Relaxed structures from a DFT study of these cases:
- bulk tetragonal (P4mm) PbTiO3; stress-free
- bulk cubic perovskite SrRuO3; stress-free
- a shorted capacitor of tetragonal (P4mm) PbTiO3 (001) between RuO2-ended SrRuO3(001) electrodes; 25 cation planes thick, ending in PbO, cubic perovskite SrRuO3 strained to fit the film, abrupt single-domain model

They can include metastable forms, forms that only their symmetry keeps from distorting, and reference structures, such as a clean host or a free molecule. Many lattices were held, and may come from another functional. Learned potentials proposed many of the starting structures, and made any amorphous part.

A periodic stack of film and electrode (48 O, 13 Pb, 4 Ru, 3 Sr and 12 Ti atoms), relaxed in r2SCAN+rVV10 with its third lattice vector free:
80
Lattice="3.8785 0 0 0 3.8785 0 0 0 65.3387" pbc="T T T"
Pb 0 0 0.078
O 1.939 0 1.737
O 0 1.939 1.737
Ti 1.939 1.939 2.008
O 1.939 1.939 3.805
Pb 0 0 4.178
O 1.939 0 5.837
O 0 1.939 5.837
Ti 1.939 1.939 6.123
O 1.939 1.939 7.92
Pb 0 0 8.292
O 1.939 0 9.949
O 0 1.939 9.949
Ti 1.939 1.939 10.235
O 1.939 1.939 12.031
Pb 0 0 12.402
O 1.939 0 14.057
O 0 1.939 14.057
Ti 1.939 1.939 14.341
O 1.939 1.939 16.137
Pb 0 0 16.506
O 1.939 0 18.16
O 0 1.939 18.16
Ti 1.939 1.939 18.443
O 1.939 1.939 20.239
Pb 0 0 20.608
O 1.939 0 22.261
O 0 1.939 22.261
Ti 1.939 1.939 22.544
O 1.939 1.939 24.34
Pb 0 0 24.71
O 1.939 0 26.364
O 0 1.939 26.364
Ti 1.939 1.939 26.647
O 1.939 1.939 28.443
Pb 0 0 28.814
O 1.939 0 30.47
O 0 1.939 30.47
Ti 1.939 1.939 30.754
O 1.939 1.939 32.551
Pb 0 0 32.923
O 1.939 0 34.58
O 0 1.939 34.58
Ti 1.939 1.939 34.866
O 1.939 1.939 36.662
Pb 0 0 37.033
O 1.939 0 38.69
O 0 1.939 38.69
Ti 1.939 1.939 38.975
O 1.939 1.939 40.771
Pb 0 0 41.14
O 1.939 0 42.794
O 0 1.939 42.794
Ti 1.939 1.939 43.078
O 1.939 1.939 44.875
Pb 0 0 45.239
O 1.939 0 46.884
O 0 1.939 46.884
Ti 1.939 1.939 47.159
O 1.939 1.939 48.968
Pb 0 0 49.323
O 1.939 0 50.954
O 0 1.939 50.954
Ru 1.939 1.939 51.087
O 1.939 1.939 53.061
Sr 0 0 53.177
O 1.939 0 55.055
O 0 1.939 55.055
Ru 1.939 1.939 55.09
Sr 0 0 57.112
O 1.939 1.939 57.065
O 1.939 0 59.049
O 0 1.939 59.049
Ru 1.939 1.939 59.094
O 1.939 1.939 61.048
Sr 0 0 61.153
O 1.939 0 63.015
O 0 1.939 63.015
Ru 1.939 1.939 63.138
O 1.939 1.939 65.059
